Relaxed structures: Im-3m Ir3Ge7(110) on F-43m InAs(110)

1 cell of Ir3Ge7(110) on 2 of InAs(110), with [1-11] along [1-1-2]; the film is strained by −0.8% and −0.8% in the plane and +0.7% along its normal. The learned potential PET-MAD placed the film on the substrate, for up to three pairs of terminations. DFT then relaxed up to 6 Å on each side of the interface, with the rest of the substrate held and the rest of the film rigid, and the same atoms of each slab alone.

The interface (22 As, 28 Ge, 22 In and 12 Ir atoms), relaxed in r2SCAN+rVV10:
84
Lattice="4.3047 6.0877 0 -4.3047 6.0877 0 0 0 50.4" pbc="T T F"
As -2.147 7.81 7.358
As 2.158 7.81 7.358
In 0.003 0.433 8.091
In 0.003 6.521 8.091
In -2.143 3.034 9.67
In -2.143 9.122 9.67
As 0.009 4.554 9.792
As 0.009 10.642 9.792
In 0.003 0.021 11.944
In 0.003 6.109 11.944
As -2.148 7.641 11.886
As 2.156 7.641 11.886
In -2.152 3.044 14.062
In 2.152 3.044 14.062
As 0 4.566 14.062
As 0 10.653 14.062
In 0 0 16.214
In 0 6.088 16.214
As -2.152 7.61 16.214
As 2.152 7.61 16.214
In -2.152 3.044 18.366
In 2.152 3.044 18.366
As 0 4.566 18.366
As 0 10.653 18.366
In 0 0 20.519
In 0 6.088 20.519
As -2.152 7.61 20.519
As 2.152 7.61 20.519
In -2.152 3.044 22.671
In 2.152 3.044 22.671
As 0 4.566 22.671
As 0 10.653 22.671
In -4.265 6.087 24.815
In -0.06 6.109 24.796
As 2.149 7.556 24.822
As -2.172 7.681 24.843
In 2.076 3.208 26.939
As 0.082 10.556 26.907
As -0.121 4.638 26.958
In 2.235 8.971 27.045
In -4.036 5.985 29.001
As -2.211 7.913 29.111
As 1.937 7.273 29.173
In -0.395 5.921 29.273
Ge 0.594 2.507 31.025
Ge 1.943 8.723 31.105
Ir 3.37 6.637 31.271
Ir -0.838 4.458 31.398
Ge -3.076 5.512 31.992
Ge 1.288 5.502 32.042
Ir -0.913 6.462 33.236
Ge -2.285 8.572 33.169
Ge 0.44 8.575 33.175
Ir -0.897 10.73 33.201
Ge 3.387 7.136 33.704
Ge -0.902 3.961 33.784
Ge 1.97 4.512 35.229
Ir 1.979 8.573 35.249
Ge 0.505 10.605 35.245
Ir 0.486 2.482 35.253
Ge -2.341 6.553 35.25
Ge 0.509 6.551 35.255
Ge -0.921 4.006 36.791
Ge 3.382 7.057 36.792
Ir -0.916 6.501 37.342
Ge -2.372 8.573 37.313
Ge 0.527 8.571 37.312
Ir -0.923 10.642 37.341
Ge -3.074 5.527 38.422
Ge 1.232 5.524 38.422
Ge 0.497 2.483 39.342
Ir -0.923 4.539 39.274
Ir 3.383 6.518 39.275
Ge 1.963 8.573 39.341
Ge -0.92 6.998 39.961
Ge -0.925 10.145 39.962
Ir -2.35 8.571 41.287
Ir 0.505 8.573 41.288
Ge 0.449 4.449 41.547
Ge -3.856 6.599 41.548
Ge 2.016 6.608 41.548
Ge -2.28 4.445 41.551
Ge -0.928 7.202 43.025
Ge -0.922 9.971 43.014

The strained slab of Im-3m Ir3Ge7(110) alone (28 Ge and 12 Ir atoms), relaxed in r2SCAN+rVV10:
40
Lattice="4.3047 6.0877 0 -4.3047 6.0877 0 0 0 25.6" pbc="T T F"
Ge 0.437 2.464 6.821
Ge 2.031 8.552 6.827
Ir -0.919 4.404 7.166
Ir 3.386 6.612 7.165
Ge -3.071 5.509 7.762
Ge 1.234 5.508 7.762
Ge -2.28 8.552 8.886
Ge 0.44 8.552 8.888
Ir -0.92 6.43 8.987
Ir -0.918 10.674 8.986
Ge -0.919 3.97 9.511
Ge 3.386 7.045 9.511
Ir 0.475 2.464 10.999
Ge 1.957 4.48 11.008
Ge -2.347 6.536 11.011
Ge 0.511 6.535 11.008
Ir 1.991 8.553 10.999
Ge 0.51 10.569 11.01
Ge -0.919 3.984 12.551
Ge 3.384 7.035 12.552
Ir -0.914 6.48 13.103
Ge 0.529 8.549 13.073
Ge -2.37 8.551 13.074
Ir -0.921 10.62 13.101
Ge -3.072 5.506 14.182
Ge 1.234 5.502 14.182
Ir -0.921 4.517 15.034
Ir 3.385 6.496 15.035
Ge 0.499 2.461 15.102
Ge 1.965 8.551 15.102
Ge -0.918 6.976 15.722
Ge -0.923 10.123 15.722
Ir -2.348 8.549 17.048
Ir 0.506 8.551 17.049
Ge -2.278 4.424 17.311
Ge 0.451 4.427 17.307
Ge -3.854 6.577 17.309
Ge 2.018 6.586 17.309
Ge -0.926 7.18 18.786
Ge -0.92 9.949 18.774

The interface (22 As, 28 Ge, 22 In and 12 Ir atoms), relaxed in r2SCAN+rVV10:
84
Lattice="4.3047 6.0877 0 -4.3047 6.0877 0 0 0 50.4" pbc="T T F"
As -2.147 7.81 7.58
As 2.158 7.81 7.58
In 0.003 0.433 8.313
In 0.003 6.521 8.313
In -2.143 3.034 9.892
In -2.143 9.122 9.892
As 0.009 4.554 10.014
As 0.009 10.642 10.014
As -2.148 7.641 12.107
As 2.156 7.641 12.107
In 0.003 0.021 12.167
In 0.003 6.109 12.167
In -2.152 3.044 14.284
In 2.152 3.044 14.284
As 0 4.566 14.284
As 0 10.653 14.284
In 0 0 16.436
In 0 6.088 16.436
As -2.152 7.61 16.436
As 2.152 7.61 16.436
In -2.152 3.044 18.588
In 2.152 3.044 18.588
As 0 4.566 18.588
As 0 10.653 18.588
In 0 0 20.741
In 0 6.088 20.741
As -2.152 7.61 20.741
As 2.152 7.61 20.741
In -2.152 3.044 22.893
In 2.152 3.044 22.893
As 0 4.566 22.893
As 0 10.653 22.893
In 0.034 6.037 25.048
In -4.244 6.154 24.999
As 2.177 7.606 25.037
As -2.089 7.659 25.102
In 2.068 3.187 27.231
As -0.171 4.56 27.236
As -0.021 10.722 27.154
In 1.976 8.964 27.34
In 0.303 6.859 28.568
In -3.901 5.722 29.485
As -2.139 7.681 29.494
As -1.508 2.945 30.151
Ge 1.489 5.879 30.761
Ir -0.547 6.899 31.627
Ge 0.743 9.104 31.593
Ir 3.496 5.043 31.694
Ge -2.052 8.986 31.68
Ge -0.758 4.435 32.024
Ge -0.727 1.452 32.08
Ge -2.083 6.977 33.647
Ir -2.084 2.948 33.746
Ir 0.688 2.922 33.661
Ge 0.76 7.019 33.708
Ge 0.722 11.047 33.666
Ge 2.144 4.965 33.79
Ge -0.716 4.452 35.229
Ge -0.674 1.44 35.255
Ge -2.133 9.017 35.745
Ir -0.696 6.947 35.773
Ge 0.742 9.026 35.796
Ir -0.673 11.102 35.8
Ge -2.834 5.98 36.789
Ge 1.471 5.978 36.791
Ge 0.747 2.958 37.801
Ir -0.682 5.016 37.768
Ir 3.621 6.959 37.766
Ge 2.192 9.016 37.8
Ge -0.681 7.475 38.374
Ge -0.686 10.588 38.371
Ir -2.075 9.038 39.764
Ir 0.705 9.032 39.761
Ge -2.163 4.953 39.852
Ge 0.74 4.982 39.947
Ge -3.509 7.026 39.856
Ge 2.205 7 39.947
Ge -0.548 7.702 41.637
Ge -0.817 10.358 41.642
Ir -0.516 0.83 41.868
Ir -0.85 5.072 41.862
Ge 0.736 3.094 42.016
Ge 2.187 8.891 42.022
Ge -2.837 5.994 42.804

The strained slab of Im-3m Ir3Ge7(110) alone (28 Ge and 12 Ir atoms), relaxed in r2SCAN+rVV10:
40
Lattice="4.3047 6.0877 0 -4.3047 6.0877 0 0 0 25.6" pbc="T T F"
Ge 1.489 5.983 6.713
Ge -2.033 8.9 7.609
Ge 0.716 9.157 7.599
Ir 3.463 5.097 7.696
Ir -0.485 6.87 7.696
Ge -0.58 1.387 8.234
Ge -0.749 4.491 8.228
Ge 2.16 4.946 9.747
Ge -2.067 6.989 9.659
Ge 0.818 7.025 9.746
Ge 0.741 11.063 9.657
Ir -2.043 2.95 9.753
Ir 0.721 2.93 9.75
Ge -0.646 1.417 11.261
Ge -0.679 4.464 11.258
Ir -0.672 6.955 11.791
Ge -2.094 9.024 11.8
Ge 0.769 9.029 11.8
Ir -0.653 11.1 11.79
Ge -2.814 5.979 12.8
Ge 1.491 5.976 12.802
Ge 0.767 2.956 13.812
Ir -0.662 5.015 13.778
Ir 3.641 6.957 13.777
Ge 2.212 9.015 13.81
Ge -0.661 7.473 14.385
Ge -0.666 10.586 14.381
Ir -2.055 9.036 15.775
Ir 0.725 9.03 15.771
Ge -2.143 4.951 15.863
Ge -3.489 7.024 15.867
Ge 0.76 4.98 15.957
Ge 2.225 6.998 15.958
Ge -0.528 7.701 17.648
Ge -0.797 10.357 17.653
Ir -0.496 0.829 17.879
Ir -0.83 5.071 17.873
Ge 0.756 3.092 18.027
Ge 2.207 8.889 18.033
Ge -2.817 5.992 18.815

The interface (22 As, 28 Ge, 22 In and 12 Ir atoms), relaxed in r2SCAN+rVV10:
84
Lattice="4.3047 6.0877 0 -4.3047 6.0877 0 0 0 48" pbc="T T F"
As -2.147 7.81 6.518
As 2.158 7.81 6.518
In 0.003 0.433 7.25
In 0.003 6.521 7.25
In -2.143 3.034 8.829
In -2.143 9.122 8.829
As 0.009 4.554 8.952
As 0.009 10.642 8.952
As -2.148 7.641 11.045
As 2.156 7.641 11.045
In 0.003 0.021 11.104
In 0.003 6.109 11.104
In -2.152 3.044 13.221
In 2.152 3.044 13.221
As 0 4.566 13.221
As 0 10.653 13.221
In 0 0 15.373
In 0 6.088 15.373
As -2.152 7.61 15.373
As 2.152 7.61 15.373
In -2.152 3.044 17.526
In 2.152 3.044 17.526
As 0 4.566 17.526
As 0 10.653 17.526
In 0 0 19.678
In 0 6.088 19.678
As -2.152 7.61 19.678
As 2.152 7.61 19.678
In -2.152 3.044 21.83
In 2.152 3.044 21.83
As 0 4.566 21.83
As 0 10.653 21.83
As -2.153 7.55 23.861
In 0.005 6.046 24.047
In 4.288 6.083 23.982
As 2.143 7.62 24.048
In 2.094 3.114 25.857
As -0.027 10.59 26.086
As -0.019 4.571 26.274
In 2.141 9.103 26.253
As -2.09 7.287 27.562
In 4.22 6.017 28.236
As 2.166 7.603 28.483
In 0.053 5.976 28.594
Ge -2.533 4.581 29.795
Ge -2.432 8.043 29.825
Ge -1.127 2.133 30.85
Ge 0.335 4.239 30.975
Ge 0.32 8.283 31.033
Ge -1.129 10.365 31.031
Ir -3.933 6.267 31.118
Ir -1.134 6.282 31.166
Ge -2.505 4.737 32.595
Ge -2.553 7.729 32.654
Ir 1.756 4.16 33.122
Ge 0.352 6.243 33.148
Ir 1.798 8.298 33.084
Ge 3.225 6.24 33.154
Ge -0.375 3.176 34.098
Ge -0.37 9.274 34.077
Ir -2.521 4.153 35.068
Ir -2.518 8.317 35.111
Ge -3.951 6.232 35.172
Ge -1.076 6.232 35.171
Ge 1.789 4.719 35.662
Ge 1.786 7.753 35.66
Ge 0.348 2.167 37.236
Ge -1.08 4.217 37.237
Ir 0.405 6.239 37.173
Ir 3.168 6.237 37.171
Ge -1.081 8.257 37.236
Ge 0.35 10.306 37.236
Ge 1.784 4.748 38.723
Ge 1.787 7.725 38.725
Ir -2.519 4.123 39.223
Ir -2.522 8.355 39.223
Ge -3.881 6.236 39.408
Ge -1.162 6.238 39.397
Ge -0.365 3.186 40.503
Ge -0.369 9.288 40.505
Ir 1.783 4.29 41.07
Ir 1.782 8.19 41.069
Ge 0.408 6.238 41.404
Ge 3.159 6.241 41.42

The strained slab of Im-3m Ir3Ge7(110) alone (28 Ge and 12 Ir atoms), relaxed in r2SCAN+rVV10:
40
Lattice="4.3047 6.0877 0 -4.3047 6.0877 0 0 0 25.6" pbc="T T F"
Ge -2.537 5.004 6.842
Ge -2.538 7.848 7.201
Ge 0.505 8.021 8.249
Ge -1.277 1.934 8.25
Ge 0.048 4.094 8.537
Ge -0.818 10.182 8.539
Ir -3.939 6.219 8.57
Ir -1.136 6.219 8.57
Ge -2.538 4.663 9.972
Ge -2.538 7.737 9.98
Ir 1.767 4.144 10.453
Ge 0.356 6.224 10.543
Ge 3.177 6.224 10.543
Ir 1.767 8.277 10.547
Ge -0.382 3.16 11.48
Ge -0.39 9.247 11.479
Ir -2.538 4.141 12.489
Ge -3.973 6.206 12.543
Ge -1.103 6.206 12.544
Ir -2.538 8.293 12.471
Ge 1.769 4.682 13.044
Ge 1.766 7.716 13.042
Ge 0.327 2.13 14.618
Ge -1.101 4.18 14.619
Ir 0.384 6.202 14.555
Ir 3.148 6.2 14.553
Ge -1.102 8.22 14.619
Ge 0.329 10.269 14.618
Ge 1.764 4.712 16.105
Ge 1.766 7.688 16.107
Ir -2.54 4.086 16.605
Ir -2.542 8.318 16.605
Ge -3.901 6.199 16.79
Ge -1.182 6.201 16.779
Ge -0.386 3.149 17.885
Ge -0.39 9.251 17.887
Ir 1.763 4.254 18.452
Ir 1.761 8.153 18.451
Ge 0.388 6.201 18.786
Ge 3.138 6.204 18.802
